Relaxed surfaces of Nb2O5 (P42/m)

Miller indices refer to the conventional cell with roughly a = 8.0 Å, c = 3.2 Å. A slab's termination, or an adsorbate's site, needn't be the most stable one. Unless it was free, the lattice is the bulk crystal's, which may come from another functional.

A (100) slab (16 Nb and 40 O atoms), relaxed in r2SCAN:
56
Lattice="6.1769 0 0 0 7.8425 0 0 0 30.465" pbc="T T F"
O 0 0.048 7.113
O 1.61 1.939 8.496
O 4.567 1.939 8.496
Nb 0 0.781 8.633
Nb 3.088 1.104 9.28
O 3.088 5.118 9.326
O 0 5.194 9.318
O 1.607 7.49 9.498
O 4.57 7.49 9.498
Nb 1.557 5.628 10.342
Nb 4.62 5.628 10.342
O 3.088 1.772 10.989
O 0 1.778 11.139
O 1.553 4.045 11.393
O 4.624 4.045 11.393
O 0 6.378 11.583
O 3.088 6.357 11.584
Nb 1.474 2.392 12.355
Nb 4.703 2.392 12.355
O 1.576 0.45 12.953
O 4.601 0.45 12.953
O 3.088 2.723 13.355
O 0 2.828 13.477
Nb 0 6.941 13.506
Nb 3.088 7.018 13.554
O 1.534 5.907 13.888
O 4.643 5.907 13.888
O 0 0.049 15.197
O 3.088 7.794 15.268
O 1.554 1.935 16.577
O 4.623 1.935 16.577
Nb 0 0.825 16.911
Nb 3.088 0.901 16.959
O 3.088 5.014 16.988
O 0 5.12 17.11
O 1.513 7.393 17.512
O 4.664 7.393 17.512
Nb 1.615 5.451 18.11
Nb 4.562 5.451 18.11
O 0 1.485 18.881
O 3.088 1.464 18.882
O 1.535 3.797 19.072
O 4.642 3.797 19.072
O 3.088 6.064 19.326
O 0 6.071 19.476
Nb 1.532 2.215 20.123
Nb 4.645 2.215 20.123
O 1.482 0.352 20.967
O 4.695 0.352 20.967
O 3.088 2.648 21.147
O 0 2.724 21.139
Nb 0 6.739 21.185
Nb 3.088 7.062 21.832
O 1.478 5.903 21.969
O 4.699 5.903 21.969
O 3.088 7.794 23.352

A (201) slab (20 Nb and 50 O atoms), relaxed in r2SCAN with the first 25 atoms held:
70
Lattice="7.8425 0 0 0 9.983 0 0 0 27.7796" pbc="T T F"
Nb 0.942 3.957 11.649
Nb 5.582 5.948 12.047
O 5.846 0.708 12.243
O 7.495 5.413 12.468
O 6.219 7.917 12.462
O 0 2.652 12.677
O 1.623 7.371 12.891
O 0.347 9.875 12.885
O 1.997 4.597 13.111
Nb 2.261 9.34 13.307
Nb 6.9 1.348 13.704
O 2.662 1.141 13.867
O 5.18 6.075 13.912
O 3.921 8.599 13.89
Nb 0.942 5.868 14.076
Nb 5.582 7.859 14.473
O 5.846 2.619 14.669
O 7.495 7.324 14.894
O 6.219 9.828 14.888
O 0 4.563 15.103
O 0.347 1.803 15.312
O 1.623 9.282 15.318
O 1.997 6.508 15.537
Nb 2.261 1.268 15.733
Nb 6.9 3.259 16.13
O 7.076 8.811 7.365
O 0.682 6.448 7.792
O 1.196 3.677 8.041
O 6.221 2.897 8.276
O 3.77 4.617 8.281
Nb 1.965 5.388 8.567
Nb 7.178 7.72 8.666
O 6.084 6.026 8.914
O 2.853 7.146 9.077
Nb 0.109 2.497 9.163
Nb 5.388 4.353 9.162
O 5.906 8.642 9.892
O 7.583 0.848 9.951
O 0.501 8.16 10.235
O 7.268 3.867 10.256
O 1.654 2.731 10.438
O 1.578 5.498 10.415
Nb 2.371 7.529 10.843
O 4.968 4.424 11.024
Nb 6.866 9.419 11.296
O 4.048 6.816 11.435
O 2.717 9.262 11.387
O 3.951 0.367 16.144
O 5.139 7.859 16.281
O 2.934 2.752 16.66
Nb 0.978 7.823 16.652
Nb 5.44 9.659 16.988
O 6.228 1.662 17.323
O 6.192 4.449 17.321
O 0.559 3.303 17.483
O 7.395 8.998 17.501
O 1.569 0.92 17.556
O 0.28 6.299 17.837
O 2.023 8.421 17.961
Nb 2.273 2.501 18.601
Nb 7.807 4.669 18.656
O 4.882 9.974 18.668
Nb 5.825 1.861 19.17
Nb 0.77 9.676 19.204
O 4.03 2.504 19.297
O 1.603 4.151 19.455
O 6.632 3.5 19.726
O 6.996 0.66 19.921
O 1.742 1.266 19.919
O 0.909 8.461 20.387

A (201) slab (32 Nb and 80 O atoms), relaxed in r2SCAN with the first 27 atoms held:
112
Lattice="7.8425 0 0 0 9.983 0 0 0 35.0584" pbc="T T F"
O 0.347 1.803 15.312
O 1.623 9.282 15.318
O 1.997 6.508 15.537
Nb 2.261 1.268 15.733
Nb 6.9 3.259 16.13
O 3.921 0.527 16.316
O 2.662 3.052 16.294
O 5.18 7.986 16.338
Nb 0.942 7.779 16.502
Nb 5.582 9.77 16.899
O 5.846 4.53 17.095
O 6.219 1.756 17.314
O 7.495 9.235 17.32
O 0 6.474 17.529
O 1.623 1.21 17.744
O 0.347 3.714 17.738
O 1.997 8.419 17.963
Nb 2.261 3.179 18.159
Nb 6.9 5.17 18.557
O 3.921 2.438 18.742
O 2.662 4.963 18.72
O 5.18 9.897 18.765
Nb 0.942 9.69 18.928
Nb 5.582 1.698 19.325
O 5.846 6.441 19.521
O 7.495 1.163 19.747
O 6.219 3.667 19.741
O 7.122 8.625 7.292
O 0.682 6.244 7.839
O 1.253 3.52 8.032
O 6.248 2.794 8.397
O 3.77 4.423 8.401
Nb 7.219 7.556 8.609
Nb 2.06 5.333 8.678
O 6.022 5.961 8.785
O 2.883 7.038 9.025
Nb 0.19 2.513 9.162
Nb 5.431 4.296 9.25
O 5.935 8.568 9.831
O 7.681 0.748 9.908
O 7.373 3.916 10.244
O 0.543 8.084 10.174
O 1.673 2.679 10.535
O 1.685 5.446 10.509
Nb 2.443 7.478 10.864
O 5.053 4.437 11.092
Nb 6.954 9.416 11.102
O 4.075 6.805 11.398
O 2.755 9.247 11.439
Nb 0.938 3.869 11.767
O 5.914 0.651 12.16
Nb 5.631 5.975 12.205
O 7.48 5.375 12.413
O 6.271 7.808 12.416
O 0.007 2.579 12.707
O 1.665 7.315 12.759
O 0.387 9.806 12.773
O 2.033 4.589 13.117
Nb 2.219 9.356 13.302
Nb 6.864 1.288 13.721
O 2.674 1.112 13.818
O 5.132 5.986 13.949
O 3.927 8.52 13.87
Nb 0.959 5.89 14.109
Nb 5.55 7.883 14.512
O 5.833 2.553 14.612
O 7.503 7.288 14.81
O 6.231 9.75 14.82
O 7.828 4.549 15.011
O 0.006 8.359 19.87
O 1.625 3.081 20.114
O 0.356 5.573 20.077
O 2.002 0.349 20.355
Nb 2.328 5.139 20.657
Nb 6.965 6.997 21.008
O 5.158 1.787 21.149
O 3.944 4.316 21.134
O 2.662 6.894 21.097
Nb 1.024 1.721 21.377
Nb 5.628 3.576 21.795
O 5.841 8.265 21.885
O 6.302 5.48 22.131
O 7.837 0.303 22.213
O 7.465 2.98 22.166
O 0.417 7.547 22.458
O 1.606 4.961 22.558
O 1.957 2.254 22.896
Nb 2.379 7.147 23.085
Nb 6.959 9.053 23.225
O 3.991 6.181 23.349
O 5.137 3.661 23.62
Nb 0.988 3.67 23.942
O 3.003 8.652 23.922
Nb 5.48 5.447 24.251
O 6.214 0.242 24.457
O 6.254 7.45 24.537
O 0.586 9.115 24.655
O 7.405 4.858 24.786
O 1.633 6.756 24.799
O 0.206 2.171 25.118
O 2.012 4.259 25.275
Nb 7.736 0.485 25.794
O 4.868 5.812 25.9
Nb 2.272 8.391 25.89
Nb 5.825 7.687 26.356
Nb 0.782 5.538 26.491
O 4.029 8.352 26.542
O 1.559 0.011 26.67
O 6.606 9.337 26.922
O 6.988 6.507 27.149
O 1.718 7.14 27.175
O 0.903 4.38 27.724

A (001) slab (16 Nb and 40 O atoms), relaxed in r2SCAN with the first 28 atoms held:
56
Lattice="7.8425 0 0 0 7.8425 0 0 0 25.5896" pbc="T T F"
O 3.921 0 10.478
Nb 2.261 0.942 10.478
O 0.347 1.623 10.478
O 5.846 2.662 10.478
O 1.997 5.18 10.478
O 7.495 6.219 10.478
Nb 5.582 6.9 10.478
O 6.219 0.347 12.023
O 2.662 1.997 12.023
Nb 6.9 2.261 12.023
O 0 3.921 12.023
Nb 0.942 5.582 12.023
O 5.18 5.846 12.023
O 1.623 7.495 12.023
O 3.921 0 13.567
Nb 2.261 0.942 13.567
O 0.347 1.623 13.567
O 5.846 2.662 13.567
O 1.997 5.18 13.567
O 7.495 6.219 13.567
Nb 5.582 6.9 13.567
O 6.219 0.347 15.111
O 2.662 1.997 15.111
Nb 6.9 2.261 15.111
O 0 3.921 15.111
Nb 0.942 5.582 15.111
O 5.18 5.846 15.111
O 1.623 7.495 15.111
O 3.921 0 6.627
O 1 1.065 6.604
O 6.842 6.778 6.604
O 6.031 1.856 7.427
O 1.811 5.987 7.427
Nb 2.204 0.201 7.464
Nb 5.639 7.642 7.464
O 0 3.921 8.629
O 2.698 1.65 8.786
O 5.145 6.192 8.786
Nb 6.916 2.277 8.972
Nb 0.927 5.566 8.972
O 6.478 0.351 9.227
O 1.365 7.491 9.227
O 0.351 1.365 16.363
O 7.491 6.478 16.363
Nb 2.277 0.927 16.617
Nb 5.566 6.916 16.617
O 6.192 2.698 16.803
O 1.65 5.145 16.803
O 3.921 0 16.961
Nb 7.642 2.204 18.126
Nb 0.201 5.639 18.126
O 1.856 1.811 18.163
O 5.987 6.031 18.163
O 6.778 1 18.986
O 0 3.921 18.962
O 1.065 6.842 18.986
